Relaxed surfaces of WTi3O9 (C2)

Miller indices refer to the conventional cell with roughly a = 23.3 Å, b = 4.7 Å, c = 5.4 Å, beta = 108.2°. A slab's termination, or an adsorbate's site, needn't be the most stable one. Unless it was free, the lattice is the bulk crystal's, which may come from another functional.

A (100) slab (36 O, 12 Ti and 4 W atoms), relaxed in r2SCAN+U with the first 16 atoms held:
52
Lattice="4.7125 5.4249 0 -4.7125 5.4249 0 0 0 24.7128" pbc="T T F"
O 2.161 2.84 6.133
O 2.159 8.266 6.133
O -2.147 5.551 6.16
O 2.565 5.552 6.161
Ti -1.351 4.105 6.916
Ti 3.362 4.109 6.915
Ti -3.341 6.84 6.866
Ti 1.369 6.841 6.868
O -0.294 2.393 7.526
O -4.403 5.099 7.521
O 0.309 5.101 7.521
O -0.294 7.817 7.527
O -2.043 3.997 8.598
O 2.67 3.997 8.597
O -2.658 6.714 8.588
O 2.054 6.714 8.588
Ti -1.081 2.31 9.249
Ti -3.639 5.099 9.234
Ti 1.073 5.099 9.234
Ti -1.081 7.735 9.25
O -0.325 0.768 9.967
O 0.363 3.461 9.982
O -0.325 6.193 9.969
O 0.364 8.886 9.982
O -2.066 2.411 11.043
O -2.655 5.072 11.03
O 2.057 5.071 11.028
O -2.066 7.836 11.045
W 1.14 3.395 11.834
W 1.143 8.819 11.834
Ti -1.282 6.089 11.898
Ti 3.432 6.084 11.894
O 0.273 1.916 12.233
O 0.273 7.342 12.234
O -0.195 4.584 12.266
O -0.194 10.008 12.265
O -2.727 3.632 13.534
O 1.983 3.635 13.534
O -1.826 6.343 13.588
O 2.882 6.342 13.58
O 0 2.438 15.216
O -0.003 7.865 15.237
O 0.22 10.501 15.232
W 1.399 3.7 15.281
O 0.218 5.076 15.252
Ti -1.243 6.446 15.327
Ti 3.471 6.445 15.316
W 1.399 9.125 15.28
O -2.117 4.799 16.104
O 2.606 4.798 16.094
O -2.427 7.61 16.103
O 2.293 7.609 16.096

A (100) slab (36 O, 12 Ti and 4 W atoms), relaxed in r2SCAN+U with the first 16 atoms held:
52
Lattice="4.7125 5.4249 0 -4.7125 5.4249 0 0 0 24.7128" pbc="T T F"
O -2.113 4.806 6.133
O 2.601 4.804 6.135
O -2.428 7.611 6.141
O 2.289 7.613 6.14
W 1.399 3.702 6.946
Ti -1.246 6.441 6.926
Ti 3.471 6.446 6.929
W 1.396 9.125 6.945
O -0.008 2.45 7.017
O 0.22 5.083 6.989
O -0.008 7.874 7.007
O 0.22 10.509 6.988
O -2.729 3.635 8.695
O 1.987 3.636 8.696
O -1.812 6.339 8.663
O 2.899 6.339 8.665
O 0.285 1.916 10.009
O -0.182 4.58 9.981
O 0.284 7.341 10.009
O -0.183 10.005 9.982
W 1.163 3.39 10.398
Ti -1.267 6.08 10.355
Ti 3.445 6.081 10.356
W 1.162 8.815 10.398
O -2.057 2.411 11.199
O -2.644 5.066 11.215
O 2.069 5.066 11.216
O -2.057 7.836 11.199
O -0.311 0.767 12.27
O 0.372 3.458 12.259
O -0.311 6.191 12.27
O 0.372 8.882 12.259
Ti -1.052 2.314 13.003
Ti -3.648 5.09 13.01
Ti 1.065 5.09 13.01
Ti -1.052 7.738 13.003
O -2.052 3.977 13.653
O 2.661 3.977 13.653
O -2.626 6.688 13.655
O 2.087 6.688 13.654
O -0.274 2.411 14.717
O -4.407 5.123 14.725
O 0.305 5.123 14.725
O -0.274 7.836 14.716
Ti -1.379 4.084 15.328
Ti 3.333 4.084 15.328
Ti -3.288 6.802 15.365
Ti 1.425 6.801 15.365
O 2.167 2.839 16.118
O -2.133 5.552 16.111
O 2.58 5.552 16.111
O 2.167 8.264 16.118

A (100) slab with H added as an adsorbate (1 H, 36 O, 12 Ti and 4 W atoms, net moment 1 μB), relaxed in r2SCAN+U with the first 16 atoms held:
53
Lattice="4.7125 5.4249 0 -4.7125 5.4249 0 0 0 24.7128" pbc="T T F"
O -2.113 4.806 6.133
O 2.601 4.804 6.135
O -2.428 7.611 6.141
O 2.289 7.613 6.14
W 1.399 3.702 6.946
Ti -1.246 6.441 6.926
Ti 3.471 6.446 6.929
W 1.396 9.125 6.945
O -0.008 2.45 7.017
O 0.22 5.083 6.989
O -0.008 7.874 7.007
O 0.22 10.509 6.988
O -2.729 3.635 8.695
O 1.987 3.636 8.696
O -1.812 6.339 8.663
O 2.899 6.339 8.665
O -0.208 4.582 9.943
O 0.302 1.917 10.018
O 0.301 7.323 10.005
O -0.159 9.991 9.987
Ti -1.287 6.1 10.348
Ti 3.479 6.053 10.343
W 1.111 3.435 10.414
W 1.195 8.786 10.395
O -2.044 2.407 11.198
O -2.625 5.052 11.225
O 2.081 5.058 11.193
O -2.025 7.821 11.195
O 0.378 3.464 12.248
O -0.287 0.749 12.269
O -0.299 6.185 12.275
O 0.388 8.867 12.259
Ti -1.078 7.734 12.882
Ti -1.073 2.284 13.034
Ti -3.638 5.082 12.996
Ti 1.104 5.122 13.067
O 2.672 3.967 13.62
O -2.592 6.67 13.632
O 2.118 6.653 13.65
O -2.053 3.939 13.698
O -0.244 2.393 14.729
O -4.381 5.147 14.738
O -0.286 7.911 14.732
O 0.361 5.114 14.779
Ti 3.37 3.999 15.269
Ti -3.243 6.784 15.333
Ti -1.359 4.045 15.371
Ti 1.288 6.902 15.408
O 2.15 2.883 16.096
O -2.091 5.58 16.11
O -2.405 2.816 16.255
O 2.757 5.566 16.282
H 3.367 6.245 16.588

A (100) slab with H added as an adsorbate (1 H, 36 O, 12 Ti and 4 W atoms, net moment 1 μB), relaxed in r2SCAN+U with the first 16 atoms held:
53
Lattice="4.7125 5.4249 0 -4.7125 5.4249 0 0 0 24.7128" pbc="T T F"
O -2.113 4.806 6.133
O 2.601 4.804 6.135
O -2.428 7.611 6.141
O 2.289 7.613 6.14
W 1.399 3.702 6.946
Ti -1.246 6.441 6.926
Ti 3.471 6.446 6.929
W 1.396 9.125 6.945
O -0.008 2.45 7.017
O 0.22 5.083 6.989
O -0.008 7.874 7.007
O 0.22 10.509 6.988
O -2.729 3.635 8.695
O 1.987 3.636 8.696
O -1.812 6.339 8.663
O 2.899 6.339 8.665
O -0.222 4.588 9.937
O 0.316 7.316 10.044
O -0.179 9.964 10.02
O 0.311 1.83 10.051
Ti -1.215 6.021 10.319
Ti 3.45 6.054 10.342
W 1.129 3.351 10.41
W 1.198 8.798 10.398
O -2.035 2.382 11.227
O -2.642 5.024 11.271
O 2.06 5.035 11.255
O -1.999 7.777 11.25
O -0.307 0.719 12.33
O 0.353 3.44 12.323
O -0.28 6.143 12.329
O 0.392 8.839 12.303
Ti -1.118 7.716 12.842
Ti -1.021 2.283 13.029
Ti -3.627 5.041 13.005
Ti 1.087 5.055 13.001
O -2.034 3.939 13.729
O 2.7 3.932 13.668
O -2.588 6.641 13.68
O 2.091 6.668 13.701
O -0.237 2.369 14.771
O -4.395 5.114 14.792
O 0.389 5.106 14.823
O -0.228 7.853 14.819
Ti 3.405 3.949 15.304
Ti 1.293 6.834 15.316
Ti -1.339 4.015 15.384
Ti -3.245 6.735 15.368
O 2.188 2.822 16.129
O -2.094 5.5 16.154
O 2.238 8.147 16.183
O 2.659 5.541 16.285
H 3.267 6.215 16.609

A (100) slab with H added as an adsorbate (1 H, 36 O, 12 Ti and 4 W atoms, net moment 1 μB), relaxed in r2SCAN+U with the first 16 atoms held:
53
Lattice="4.7125 5.4249 0 -4.7125 5.4249 0 0 0 24.7128" pbc="T T F"
O 2.161 2.84 6.133
O 2.159 8.266 6.133
O -2.147 5.551 6.16
O 2.565 5.552 6.161
Ti -1.351 4.105 6.916
Ti 3.362 4.109 6.915
Ti -3.341 6.84 6.866
Ti 1.369 6.841 6.868
O -0.294 2.393 7.526
O -4.403 5.099 7.521
O 0.309 5.101 7.521
O -0.294 7.817 7.527
O -2.043 3.997 8.598
O 2.67 3.997 8.597
O -2.658 6.714 8.588
O 2.054 6.714 8.588
Ti -1.081 2.317 9.238
Ti -3.624 5.111 9.224
Ti 1.076 5.09 9.222
Ti -1.107 7.727 9.293
O -0.336 0.754 9.973
O 0.346 3.463 9.953
O -0.299 6.187 9.991
O 0.389 8.89 10.002
O -2.652 5.082 11.048
O 2.063 5.066 11.04
O -1.994 7.805 11.004
O -2.043 2.42 11.066
W 1.146 3.366 11.795
Ti 3.461 6.061 11.846
W 1.158 8.836 11.797
Ti -1.202 6.063 11.908
O 0.32 1.873 12.24
O -0.223 4.633 12.315
O 0.319 7.361 12.259
O -0.209 10.009 12.283
O -2.768 3.711 13.578
O 1.985 3.702 13.597
O 2.831 6.353 13.57
O -1.736 6.434 13.701
O -0.1 2.564 14.98
W 1.269 3.69 15.229
Ti 3.433 6.488 15.225
W -3.3 3.805 15.306
O -4.498 5.225 15.303
O 0.308 5.231 15.415
Ti -1.216 6.532 15.376
O -0.045 8.058 15.467
O -2.121 4.93 16.142
O 2.335 7.718 16.059
O -2.518 7.767 16.143
O 2.635 4.865 16.236
H 3.359 4.273 16.488

A (100) slab with H added as an adsorbate (1 H, 36 O, 12 Ti and 4 W atoms, net moment 1 μB), relaxed in r2SCAN+U with the first 16 atoms held:
53
Lattice="4.7125 5.4249 0 -4.7125 5.4249 0 0 0 24.7128" pbc="T T F"
O 2.161 2.84 6.133
O 2.159 8.266 6.133
O -2.147 5.551 6.16
O 2.565 5.552 6.161
Ti -1.351 4.105 6.916
Ti 3.362 4.109 6.915
Ti -3.341 6.84 6.866
Ti 1.369 6.841 6.868
O -0.294 2.393 7.526
O -4.403 5.099 7.521
O 0.309 5.101 7.521
O -0.294 7.817 7.527
O -2.043 3.997 8.598
O 2.67 3.997 8.597
O -2.658 6.714 8.588
O 2.054 6.714 8.588
Ti -3.634 5.105 9.228
Ti 1.066 5.081 9.239
Ti -1.073 7.729 9.245
Ti -1.074 2.327 9.251
O -0.33 0.755 9.947
O 0.349 3.465 9.981
O -0.336 6.194 9.993
O 0.374 8.886 9.98
O -2.067 2.411 11.031
O 2.044 5.059 11.014
O -2.65 5.085 11.06
O -2.05 7.849 11.062
Ti 3.424 6.097 11.835
W 1.134 8.833 11.826
W 1.207 3.362 11.866
Ti -1.215 6.035 11.931
O 0.28 1.897 12.201
O 0.285 7.344 12.233
O -0.204 4.583 12.268
O -0.207 9.999 12.254
O -2.735 3.641 13.545
O 2.79 6.308 13.499
O 1.902 3.646 13.554
O -1.689 6.381 13.71
O -0.074 2.464 14.879
O -4.471 5.157 15.121
Ti 3.535 6.473 15.149
W 1.436 9.159 15.295
W 1.269 3.701 15.358
Ti -1.236 6.514 15.436
O -0.073 8.036 15.521
O 0.262 5.2 15.579
O 2.35 7.692 16.005
O -2.187 4.913 16.165
O 2.744 4.909 16.244
O -2.539 7.725 16.2
H 3.46 4.288 16.432

A (100) slab with H added as an adsorbate (1 H, 36 O, 12 Ti and 4 W atoms, net moment 1 μB), relaxed in r2SCAN+U with the first 16 atoms held:
53
Lattice="4.7125 5.4249 0 -4.7125 5.4249 0 0 0 24.7128" pbc="T T F"
O -2.113 4.806 6.133
O 2.601 4.804 6.135
O -2.428 7.611 6.141
O 2.289 7.613 6.14
W 1.399 3.702 6.946
Ti -1.246 6.441 6.926
Ti 3.471 6.446 6.929
W 1.396 9.125 6.945
O -0.008 2.45 7.017
O 0.22 5.083 6.989
O -0.008 7.874 7.007
O 0.22 10.509 6.988
O -2.729 3.635 8.695
O 1.987 3.636 8.696
O -1.812 6.339 8.663
O 2.899 6.339 8.665
O 0.29 1.925 10.028
O -0.159 4.586 9.983
O 0.301 7.341 9.984
O -0.192 10.024 9.99
Ti -1.236 6.09 10.34
W 1.179 3.396 10.403
Ti 3.426 6.118 10.365
W 1.137 8.839 10.41
O -2.052 2.415 11.217
O -2.607 5.067 11.157
O 2.072 5.079 11.234
O -2.049 7.85 11.215
O 0.365 8.843 12.234
O -0.331 0.793 12.295
O 0.377 3.477 12.275
O -0.304 6.202 12.287
Ti -3.564 5.139 12.947
Ti -1.05 2.32 12.993
Ti 1.06 5.111 13.015
Ti -1.032 7.777 12.998
O -2.068 3.991 13.661
O 2.694 4.028 13.674
O 2.084 6.708 13.704
O -2.606 6.779 13.666
O -0.261 2.465 14.748
O 0.294 5.141 14.743
O -0.316 7.891 14.796
O -4.448 5.212 14.888
Ti -1.389 4.084 15.319
Ti 3.463 4.172 15.288
Ti -3.328 6.72 15.315
Ti 1.414 6.799 15.401
O -2.092 5.599 16.104
O 2.162 8.275 16.141
O 2.5 5.502 16.175
O 2.114 2.892 16.291
H 1.514 3.575 16.615

A (100) slab with H added as an adsorbate (1 H, 36 O, 12 Ti and 4 W atoms, net moment 1 μB), relaxed in r2SCAN+U with the first 16 atoms held:
53
Lattice="4.7125 5.4249 0 -4.7125 5.4249 0 0 0 24.7128" pbc="T T F"
O -2.113 4.806 6.133
O 2.601 4.804 6.135
O -2.428 7.611 6.141
O 2.289 7.613 6.14
W 1.399 3.702 6.946
Ti -1.246 6.441 6.926
Ti 3.471 6.446 6.929
W 1.396 9.125 6.945
O -0.008 2.45 7.017
O 0.22 5.083 6.989
O -0.008 7.874 7.007
O 0.22 10.509 6.988
O -2.729 3.635 8.695
O 1.987 3.636 8.696
O -1.812 6.339 8.663
O 2.899 6.339 8.665
O 0.283 1.915 10.005
O -0.173 4.58 9.975
O 0.299 7.34 10.032
O -0.182 10.001 9.997
Ti -1.222 6.046 10.333
W 1.184 3.372 10.402
Ti 3.444 6.089 10.355
W 1.165 8.828 10.411
O -2.029 2.411 11.204
O -2.631 5.078 11.22
O 2.084 5.068 11.232
O -2.057 7.834 11.159
O -0.304 0.764 12.288
O 0.413 3.465 12.273
O -0.29 6.162 12.303
O 0.436 8.886 12.284
Ti -1.137 7.777 12.906
Ti -1.024 2.334 12.966
Ti -3.62 5.076 13.005
Ti 1.079 5.141 13.013
O -1.986 4.024 13.656
O 2.735 3.998 13.704
O -2.679 6.699 13.673
O 2.114 6.731 13.693
O -0.265 2.4 14.709
O -4.375 5.065 14.775
O 0.41 5.12 14.786
O -0.26 7.711 15.123
Ti -1.281 4.144 15.313
Ti -3.372 6.795 15.338
Ti 3.33 4.089 15.4
Ti 1.615 6.823 15.449
H -0.854 7.016 15.498
O -1.994 5.656 16.047
O 2.109 2.851 16.099
O -2.422 2.891 16.166
O 2.693 5.566 16.247

A (100) slab with H added as an adsorbate (1 H, 36 O, 12 Ti and 4 W atoms, net moment 1 μB), relaxed in r2SCAN+U with the first 16 atoms held:
53
Lattice="4.7125 5.4249 0 -4.7125 5.4249 0 0 0 24.7128" pbc="T T F"
O -2.113 4.806 6.133
O 2.601 4.804 6.135
O -2.428 7.611 6.141
O 2.289 7.613 6.14
W 1.399 3.702 6.946
Ti -1.246 6.441 6.926
Ti 3.471 6.446 6.929
W 1.396 9.125 6.945
O -0.008 2.45 7.017
O 0.22 5.083 6.989
O -0.008 7.874 7.007
O 0.22 10.509 6.988
O -2.729 3.635 8.695
O 1.987 3.636 8.696
O -1.812 6.339 8.663
O 2.899 6.339 8.665
O -0.228 4.584 9.919
O -0.171 9.95 10.032
O 0.313 1.847 10.068
O 0.328 7.302 10.051
Ti -1.211 6.014 10.306
Ti 3.465 6.043 10.343
W 1.122 3.379 10.412
W 1.211 8.788 10.401
O -2.025 2.373 11.227
O -1.99 7.762 11.189
O -2.629 5.007 11.261
O 2.091 5.027 11.261
O -0.274 0.713 12.337
O 0.397 3.475 12.337
O 0.396 8.814 12.332
O -0.262 6.18 12.381
Ti -1.207 7.753 12.77
Ti -0.993 2.293 12.999
Ti -3.608 5.005 13.024
Ti 1.109 5.118 13.062
O -1.981 3.964 13.713
O -2.589 6.669 13.679
O 2.822 3.877 13.758
O 2.151 6.684 13.77
O -0.199 2.34 14.714
O -4.321 5.02 14.801
O 0.457 5.064 14.832
Ti -1.221 4.112 15.347
Ti -3.32 6.754 15.352
Ti 3.416 3.993 15.478
Ti 1.708 6.779 15.553
O -0.124 7.672 15.561
H -0.767 6.971 15.825
O 2.127 2.798 16.131
O -1.967 5.606 16.087
O -2.248 2.815 16.252
O 2.768 5.468 16.31

A (100) slab with H added as an adsorbate (1 H, 36 O, 12 Ti and 4 W atoms), relaxed in r2SCAN+U with the first 16 atoms held:
53
Lattice="4.7125 5.4249 0 -4.7125 5.4249 0 0 0 24.7128" pbc="T T F"
O -2.113 4.806 6.133
O 2.601 4.804 6.135
O -2.428 7.611 6.141
O 2.289 7.613 6.14
W 1.399 3.702 6.946
Ti -1.246 6.441 6.926
Ti 3.471 6.446 6.929
W 1.396 9.125 6.945
O -0.008 2.45 7.017
O 0.22 5.083 6.989
O -0.008 7.874 7.007
O 0.22 10.509 6.988
O -2.729 3.635 8.695
O 1.987 3.636 8.696
O -1.812 6.339 8.663
O 2.899 6.339 8.665
O 0.308 1.9 9.986
O -0.177 4.572 10.009
O -0.179 10.009 10.008
O 0.297 7.33 10.051
Ti -1.245 6.093 10.345
Ti 3.526 6.141 10.326
W 1.179 3.379 10.397
W 1.177 8.823 10.412
O -2.036 2.44 11.231
O -2.643 5.085 11.235
O 2.082 5.101 11.215
O -2.039 7.849 11.225
O -0.318 0.803 12.299
O 0.417 3.452 12.301
O 0.384 8.884 12.288
O -0.292 6.15 12.375
Ti 1.241 5.125 12.833
Ti -1.049 2.381 13.029
Ti -3.648 5.126 12.972
Ti -1.03 7.72 13.01
O -2.06 4.026 13.708
O 2.704 4.031 13.663
O -2.655 6.743 13.667
O 2.047 6.699 13.702
O -4.399 5.135 14.727
O -0.35 2.434 14.794
O -0.278 7.81 14.772
O 0.31 5.016 15.178
Ti 3.434 4.106 15.31
Ti -3.358 6.871 15.349
Ti -1.555 4.114 15.437
Ti 1.447 6.8 15.432
H 0.905 4.31 15.525
O 2.053 2.97 16.052
O 2.676 5.591 16.109
O -2.239 5.623 16.175
O 2.068 8.284 16.257

A (100) slab with H added as an adsorbate (1 H, 36 O, 12 Ti and 4 W atoms, net moment 1 μB), relaxed in r2SCAN+U with the first 16 atoms held:
53
Lattice="4.7125 5.4249 0 -4.7125 5.4249 0 0 0 24.7128" pbc="T T F"
O -2.113 4.806 6.133
O 2.601 4.804 6.135
O -2.428 7.611 6.141
O 2.289 7.613 6.14
W 1.399 3.702 6.946
Ti -1.246 6.441 6.926
Ti 3.471 6.446 6.929
W 1.396 9.125 6.945
O -0.008 2.45 7.017
O 0.22 5.083 6.989
O -0.008 7.874 7.007
O 0.22 10.509 6.988
O -2.729 3.635 8.695
O 1.987 3.636 8.696
O -1.812 6.339 8.663
O 2.899 6.339 8.665
O 0.314 1.906 9.978
O -0.18 4.589 9.992
O 0.297 7.331 10.03
O -0.155 10.007 9.983
Ti -1.257 6.093 10.348
Ti 3.49 6.086 10.335
W 1.159 3.391 10.419
W 1.183 8.805 10.403
O -2.048 2.437 11.207
O -2.638 5.083 11.224
O 2.114 5.071 11.154
O -2.033 7.837 11.204
O 0.38 3.412 12.232
O -0.322 0.792 12.288
O -0.322 6.188 12.338
O 0.385 8.899 12.272
Ti 1.197 5.129 12.93
Ti -1.04 2.38 13.027
Ti -3.639 5.141 12.963
Ti -1.034 7.733 12.995
O 2.713 4.027 13.663
O -2.038 4.053 13.689
O -2.652 6.757 13.655
O 2.095 6.795 13.7
O -4.381 5.135 14.714
O -0.318 2.453 14.777
O -0.272 7.807 14.753
O 0.325 5.032 15.148
Ti 3.446 4.126 15.307
Ti -3.342 6.889 15.348
Ti -1.541 4.126 15.422
Ti 1.448 6.834 15.392
H 0.921 4.34 15.521
O 2.078 2.971 16.056
O 2.678 5.595 16.08
O -2.221 5.634 16.161
O 2.088 8.304 16.24

A (100) slab with H added as an adsorbate (1 H, 36 O, 12 Ti and 4 W atoms), relaxed in r2SCAN+U with the first 16 atoms held:
53
Lattice="4.7125 5.4249 0 -4.7125 5.4249 0 0 0 24.7128" pbc="T T F"
O 2.161 2.84 6.133
O 2.159 8.266 6.133
O -2.147 5.551 6.16
O 2.565 5.552 6.161
Ti -1.351 4.105 6.916
Ti 3.362 4.109 6.915
Ti -3.341 6.84 6.866
Ti 1.369 6.841 6.868
O -0.294 2.393 7.526
O -4.403 5.099 7.521
O 0.309 5.101 7.521
O -0.294 7.817 7.527
O -2.043 3.997 8.598
O 2.67 3.997 8.597
O -2.658 6.714 8.588
O 2.054 6.714 8.588
Ti -1.083 2.309 9.246
Ti -3.645 5.095 9.234
Ti 1.081 5.09 9.225
Ti -1.09 7.735 9.239
O -0.335 0.755 9.991
O 0.379 3.444 9.978
O -0.317 6.184 9.97
O 0.372 8.87 9.994
O -2.663 5.069 11.02
O -2.044 7.848 11.019
O -2.054 2.424 11.066
O 2.065 5.085 11.063
W 1.17 3.376 11.796
Ti -1.228 6.039 11.816
W 1.15 8.807 11.812
Ti 3.476 6.072 11.904
O 0.272 1.921 12.244
O 0.29 7.335 12.249
O -0.208 4.579 12.257
O -0.21 10.012 12.278
O -1.883 6.397 13.518
O 1.955 3.602 13.584
O -2.78 3.678 13.584
O 2.992 6.347 13.723
O 0.263 5.265 14.947
Ti -1.152 6.519 15.116
O -0.144 8.082 15.146
W 1.302 3.829 15.256
W 1.402 9.201 15.318
Ti 3.459 6.445 15.417
O -0.054 2.614 15.531
O -4.515 5.229 15.567
O -2.035 4.929 15.963
O 2.165 7.732 16.139
O 2.451 4.848 16.218
O -2.445 7.572 16.202
H -3.146 6.948 16.439

A (100) slab with H added as an adsorbate (1 H, 36 O, 12 Ti and 4 W atoms, net moment 1 μB), relaxed in r2SCAN+U with the first 16 atoms held:
53
Lattice="4.7125 5.4249 0 -4.7125 5.4249 0 0 0 24.7128" pbc="T T F"
O 2.161 2.84 6.133
O 2.159 8.266 6.133
O -2.147 5.551 6.16
O 2.565 5.552 6.161
Ti -1.351 4.105 6.916
Ti 3.362 4.109 6.915
Ti -3.341 6.84 6.866
Ti 1.369 6.841 6.868
O -0.294 2.393 7.526
O -4.403 5.099 7.521
O 0.309 5.101 7.521
O -0.294 7.817 7.527
O -2.043 3.997 8.598
O 2.67 3.997 8.597
O -2.658 6.714 8.588
O 2.054 6.714 8.588
Ti -1.066 2.31 9.239
Ti -3.633 5.106 9.231
Ti 1.079 5.092 9.223
Ti -1.11 7.742 9.282
O -0.342 0.755 9.993
O 0.356 3.464 9.955
O -0.303 6.188 9.968
O 0.38 8.886 10.009
O -2.675 5.077 11.014
O -2.004 7.822 10.987
O -2.044 2.431 11.077
O 2.064 5.084 11.079
W 1.144 3.379 11.809
Ti -1.225 6.055 11.824
W 1.186 8.8 11.796
Ti 3.498 6.028 11.915
O 0.298 1.897 12.243
O -0.243 4.635 12.286
O 0.315 7.349 12.255
O -0.206 10.007 12.299
O -1.902 6.466 13.524
O -2.771 3.714 13.571
O 1.928 3.666 13.647
O 2.991 6.386 13.707
O 0.218 5.328 15.006
Ti -1.195 6.594 15.123
O -0.168 8.153 15.125
W 1.265 3.897 15.286
W 1.391 9.24 15.301
Ti 3.46 6.463 15.409
O -4.542 5.274 15.541
O -0.067 2.659 15.56
O -2.096 5.012 15.966
O 2.149 7.799 16.122
O 2.432 4.937 16.227
O -2.44 7.67 16.25
H -3.115 7.052 16.563

A (100) slab with H added as an adsorbate (1 H, 36 O, 12 Ti and 4 W atoms, net moment 1 μB), relaxed in r2SCAN+U with the first 16 atoms held:
53
Lattice="4.7125 5.4249 0 -4.7125 5.4249 0 0 0 24.7128" pbc="T T F"
O -2.113 4.806 6.133
O 2.601 4.804 6.135
O -2.428 7.611 6.141
O 2.289 7.613 6.14
W 1.399 3.702 6.946
Ti -1.246 6.441 6.926
Ti 3.471 6.446 6.929
W 1.396 9.125 6.945
O -0.008 2.45 7.017
O 0.22 5.083 6.989
O -0.008 7.874 7.007
O 0.22 10.509 6.988
O -2.729 3.635 8.695
O 1.987 3.636 8.696
O -1.812 6.339 8.663
O 2.899 6.339 8.665
O 0.295 1.918 10.016
O -0.167 4.584 9.999
O 0.271 7.346 9.994
O -0.17 10.012 9.967
Ti 3.498 6.058 10.329
W 1.181 3.387 10.414
Ti -1.26 6.078 10.352
W 1.176 8.796 10.401
O -2.074 2.398 11.168
O -2.628 5.061 11.242
O 2.101 5.074 11.22
O -2.048 7.829 11.215
O -0.269 0.737 12.285
O 0.434 3.479 12.277
O -0.285 6.2 12.265
O 0.387 8.887 12.264
Ti -1.109 2.361 12.911
Ti 1.107 5.124 12.95
Ti -3.64 5.129 13.007
Ti -1.015 7.752 13.021
O -2.053 3.958 13.706
O 2.697 3.953 13.698
O -2.557 6.65 13.744
O 2.125 6.633 13.708
H 0.598 3.223 14.731
O 0.329 5.095 14.726
O -0.218 7.83 14.715
O -4.346 5.151 14.82
O -0.078 2.534 14.9
Ti -1.459 4.004 15.409
Ti 3.409 4.055 15.36
Ti 1.417 6.667 15.369
Ti -3.131 6.665 15.488
O 2.168 8.188 16.147
O 2.273 2.783 16.158
O 2.61 5.496 16.157
O -2.014 5.496 16.31

A (100) slab with H added as an adsorbate (1 H, 36 O, 12 Ti and 4 W atoms, net moment 1 μB), relaxed in r2SCAN+U with the first 16 atoms held:
53
Lattice="4.7125 5.4249 0 -4.7125 5.4249 0 0 0 24.7128" pbc="T T F"
O -2.113 4.806 6.133
O 2.601 4.804 6.135
O -2.428 7.611 6.141
O 2.289 7.613 6.14
W 1.399 3.702 6.946
Ti -1.246 6.441 6.926
Ti 3.471 6.446 6.929
W 1.396 9.125 6.945
O -0.008 2.45 7.017
O 0.22 5.083 6.989
O -0.008 7.874 7.007
O 0.22 10.509 6.988
O -2.729 3.635 8.695
O 1.987 3.636 8.696
O -1.812 6.339 8.663
O 2.899 6.339 8.665
O -0.219 10.011 9.926
O 0.319 1.885 10.032
O -0.169 4.535 10.026
O 0.308 7.263 10.046
Ti -1.255 6.045 10.342
Ti 3.509 6.023 10.308
W 1.206 3.36 10.397
W 1.126 8.785 10.413
O -1.999 2.336 11.243
O -2.049 7.797 11.237
O -2.639 5.025 11.264
O 2.089 5.015 11.257
O -0.252 0.739 12.345
O 0.386 3.416 12.31
O -0.281 6.154 12.304
O 0.35 8.877 12.322
Ti -1.146 2.308 12.827
Ti -3.622 5.068 13.033
Ti 1.103 5.067 12.963
Ti -1.01 7.71 13.041
O -2.025 3.876 13.706
O 2.67 3.895 13.74
O 2.161 6.613 13.708
O -2.536 6.585 13.78
H 0.624 3.125 14.678
O 0.339 5.058 14.74
O -4.33 5.086 14.848
O -0.205 7.781 14.75
O -0.063 2.462 14.893
Ti -1.398 3.965 15.405
Ti 3.403 3.994 15.392
Ti 1.44 6.651 15.383
Ti -3.12 6.596 15.512
O 2.22 8.144 16.149
O 2.278 2.72 16.194
O 2.606 5.452 16.168
O -1.984 5.431 16.321

A (100) slab with H added as an adsorbate (1 H, 36 O, 12 Ti and 4 W atoms, net moment 1 μB), relaxed in r2SCAN+U with the first 16 atoms held:
53
Lattice="4.7125 5.4249 0 -4.7125 5.4249 0 0 0 24.7128" pbc="T T F"
O 2.161 2.84 6.133
O 2.159 8.266 6.133
O -2.147 5.551 6.16
O 2.565 5.552 6.161
Ti -1.351 4.105 6.916
Ti 3.362 4.109 6.915
Ti -3.341 6.84 6.866
Ti 1.369 6.841 6.868
O -0.294 2.393 7.526
O -4.403 5.099 7.521
O 0.309 5.101 7.521
O -0.294 7.817 7.527
O -2.043 3.997 8.598
O 2.67 3.997 8.597
O -2.658 6.714 8.588
O 2.054 6.714 8.588
Ti -3.632 5.094 9.228
Ti 1.086 5.112 9.224
Ti -1.063 7.733 9.236
Ti -1.119 2.304 9.285
O -0.308 0.761 9.972
O 0.379 3.458 9.995
O -0.333 6.178 9.99
O 0.356 8.891 9.96
O -2.004 2.392 11.001
O 2.04 5.076 11.016
O -2.645 5.088 11.075
O -2.04 7.85 11.064
W 1.183 3.362 11.756
W 1.134 8.818 11.818
Ti -1.197 6.023 11.914
Ti 3.47 6.062 11.86
O 0.309 1.922 12.247
O 0.32 7.313 12.243
O -0.194 4.574 12.306
O -0.247 10.067 12.295
O 1.987 3.685 13.524
O 2.807 6.368 13.599
O -2.822 3.725 13.659
O -1.709 6.412 13.68
O -0.132 2.621 14.931
W 1.261 3.697 15.181
Ti 3.423 6.503 15.237
W -3.32 3.821 15.364
O -4.507 5.279 15.38
O 0.321 5.258 15.38
Ti -1.208 6.516 15.376
O -0.074 8.088 15.554
O -2.561 7.781 16.085
O 2.346 7.755 16.102
O 2.615 4.856 16.21
O -2.109 4.989 16.154
H 3.344 4.261 16.439
